Relaxed crystal structures

GeS2 (P42/nmc), relaxed in HSE06+D3:
{"group": "P4_2/nmc", "origin": 2, "cell": {"a": 3.454, "c": 10.769}, "sites": [["Ge", "2a", 0.75, 0.25, 0.75], ["S", "4d", 0.25, 0.25, 0.12]]}

Ge2Te3 (P-31m), relaxed in HSE06+D3:
{"group": "P-31m", "cell": {"a": 6.821, "c": 6.769}, "sites": [["Ge", "2c", "1/3", "2/3", 0], ["Ge", "2e", 0, 0, 0.1766], ["Te", "6k", 0.3601, 0, 0.2794]]}

Ge2Te3 (R-3), relaxed in HSE06+D3:
{"group": "R-3", "cell": {"a": 6.975, "c": 22.118}, "sites": [["Ge", "6c", 0, 0, 0.2801], ["Ge", "6c", 0, 0, 0.3898], ["Te", "18f", 0.3127, 0.0027, 0.0968]]}

Ge2Te3 (R-3), relaxed in rev-vdW-DF2:
{"group": "R-3", "cell": {"a": 7.137, "c": 22.298}, "sites": [["Ge", "6c", 0, 0, 0.2798], ["Ge", "6c", 0, 0, 0.3912], ["Te", "18f", 0.313, 0.004, 0.0987]]}

Sn3Se4 (R-3m), relaxed in HSE06+D3:
{"group": "R-3m", "cell": {"a": 3.981, "c": 38.383}, "sites": [["Sn", "3a", 0, 0, 0], ["Sn", "6c", 0, 0, 0.2404], ["Se", "6c", 0, 0, 0.1309], ["Se", "6c", 0, 0, 0.3767]]}

Si2Se (Cmcm), relaxed in HSE06+D3:
{"group": "Cmcm", "cell": {"a": 3.867, "b": 19.066, "c": 3.575}, "sites": [["Si", "4c", 0, 0.0377, 0.25], ["Si", "4c", 0, 0.6063, 0.25], ["Se", "4c", 0, 0.3175, 0.25]]}
